Relaxed surfaces of LaNaSnPb2Se5 (Cm)

Miller indices refer to the conventional cell with roughly a = 13.7 Å, b = 6.1 Å, c = 9.7 Å, beta = 135.0°. A slab's termination, or an adsorbate's site, needn't be the most stable one. Unless it was free, the lattice is the bulk crystal's, which may come from another functional.

A (010) slab (4 La, 4 Na, 8 Pb, 20 Se and 4 Sn atoms), relaxed in r2SCAN:
40
Lattice="9.7049 0 0 0.0318 9.7232 0 0 0 24.8011" pbc="T T F"
Se 6.947 0.938 7.828
Sn 3.834 1.877 7.825
Se 1.069 2.815 7.838
Pb 7.64 3.75 7.798
Se 4.887 4.882 7.795
Na 1.983 5.765 7.942
Pb 5.912 7.716 7.874
Se 2.899 8.804 7.903
Se 8.871 6.89 7.973
La 0.017 0.033 8.065
Se 3.971 1.982 10.544
Se 7.774 3.941 10.635
Pb 1.099 2.941 10.733
La 4.891 4.86 10.722
Sn 8.8 6.691 10.693
Se 5.935 7.689 10.713
Na 6.803 0.921 10.842
Pb 2.985 8.671 10.776
Se 0.069 0.006 10.947
Se 2.055 5.825 10.911
Se 6.892 0.963 13.89
Se 4.937 4.867 13.854
Pb 7.822 3.81 14.025
Na 1.967 5.783 13.959
Sn 3.931 1.829 14.108
Se 1.066 2.828 14.088
Pb 5.967 7.803 14.068
La 0.055 9.722 14.079
Se 2.938 8.802 14.166
Se 8.839 6.844 14.257
La 4.885 4.895 16.736
Se 4.003 2.028 16.828
Na 6.819 0.903 16.86
Pb 1.044 2.854 16.927
Se 7.736 3.942 16.898
Se 0.019 0.02 17.007
Se 2.111 5.8 16.974
Sn 8.703 6.739 16.976
Se 5.938 7.676 16.963
Pb 2.803 8.611 17.003

A (20-3) slab (4 La, 4 Na, 8 Pb, 20 Se and 4 Sn atoms), relaxed in r2SCAN with the first 20 atoms held:
40
Lattice="6.1074 0 0 3.0537 15.3859 0 0 0 25.0052" pbc="T T F"
La 6.107 9.227 10.93
Se 3.054 15.303 10.887
Pb 3.054 0.07 10.973
Se 3.054 3.059 11.011
Na 6.107 3.121 10.954
Pb 3.054 6.118 11.045
Se 3.054 9.225 10.984
Se 6.107 12.251 10.967
Sn 3.054 12.404 10.968
Se 6.107 6.219 11.052
La 3.054 3.068 13.996
Se 3.054 6.092 14.034
Sn 6.107 6.245 14.034
Se 6.107 9.144 13.953
Pb 3.054 9.297 14.039
Na 6.107 12.348 14.02
Se 3.054 0.06 14.119
Se 6.107 3.066 14.05
Se 3.054 12.286 14.077
Pb 3.054 15.345 14.111
La 6.107 0.069 8.027
Se 6.107 3.007 8.005
Se 3.054 6.055 7.99
Na 3.054 9.237 7.993
Se 6.107 9.206 8.017
Se 6.107 15.341 8.002
Sn 3.054 3.296 8.127
Pb 6.107 6.197 8.11
Pb 6.107 12.208 8.075
Se 3.054 12.439 8.056
Sn 3.054 0.148 16.932
Se 3.054 3.002 16.95
Se 6.107 6.167 16.881
Pb 6.107 9.279 16.927
La 3.054 12.284 16.939
Pb 6.107 3.33 16.954
Na 3.054 6.284 16.968
Se 3.054 15.293 17.026
Se 3.054 9.334 17.111
Se 6.107 12.263 17.085

A (001) slab (2 La, 2 Na, 4 Pb, 10 Se and 2 Sn atoms), relaxed in r2SCAN with the first 8 atoms held:
20
Lattice="6.1074 0 0 3.0537 6.8801 0 0 0 28.0123" pbc="T T F"
Se 6.107 2.69 11.901
Sn 3.054 2.828 11.97
Se 3.054 5.459 13.189
Pb 6.107 5.557 13.335
Se 3.054 1.335 14.701
Na 6.107 1.417 14.678
Pb 3.054 4.059 16.094
Se 6.107 4.146 16.146
Se 6.107 1.336 7.92
Na 3.054 1.496 8.047
Pb 6.107 3.825 9.22
Se 3.054 4.057 9.395
La 3.054 6.847 10.454
Se 3.054 0.025 10.744
La 3.054 0.066 17.369
Se 3.054 6.839 17.507
Sn 6.107 3.085 18.74
Se 3.054 2.792 18.851
Pb 3.054 5.437 19.974
Se 6.107 5.526 20.015

A (40-1) slab (4 La, 4 Na, 8 Pb, 20 Se and 4 Sn atoms), relaxed in r2SCAN with the first 20 atoms held:
40
Lattice="6.1074 0 0 -3.0537 15.3325 0 0 0 25.0499" pbc="T T F"
Se 0 3.02 10.922
Pb 0 6.009 10.943
Se 0 9.234 10.897
Se 3.054 6.002 11.044
Se 3.054 12.203 10.974
La 0 12.257 10.975
Se 0 15.243 10.962
Na 3.054 15.3 11.024
Sn 3.054 3.02 11.075
Pb 3.054 9.148 11.05
Se 3.054 3.105 13.974
Se 3.054 9.114 14.039
Se 0 12.224 13.999
Pb 0 15.214 14.021
Pb 0 3.02 14.127
Se 0 6.075 14.051
La 3.054 6.129 14.052
Na 0 9.172 14.101
Se 3.054 15.206 14.122
Sn 3.054 12.224 14.153
Se 0 0.098 7.946
Se 3.054 3.022 7.932
La 0 3.03 8.039
Pb 3.054 12.091 8.044
Pb 3.054 0.038 8.063
Se 0 6.021 8.056
Na 3.054 6.129 8.076
Sn 0 9.076 8.104
Se 3.054 9.14 8.078
Se 0 12.145 8.068
Sn 0 6.222 16.894
Pb 3.054 9.014 16.935
Pb 0 12.101 16.934
La 0 0.04 16.996
Se 0 2.922 17.037
Na 3.054 3.033 16.987
Se 3.054 6.088 17.001
Se 0 9.071 17.024
Se 3.054 12.335 16.983
Se 0 15.215 17.116
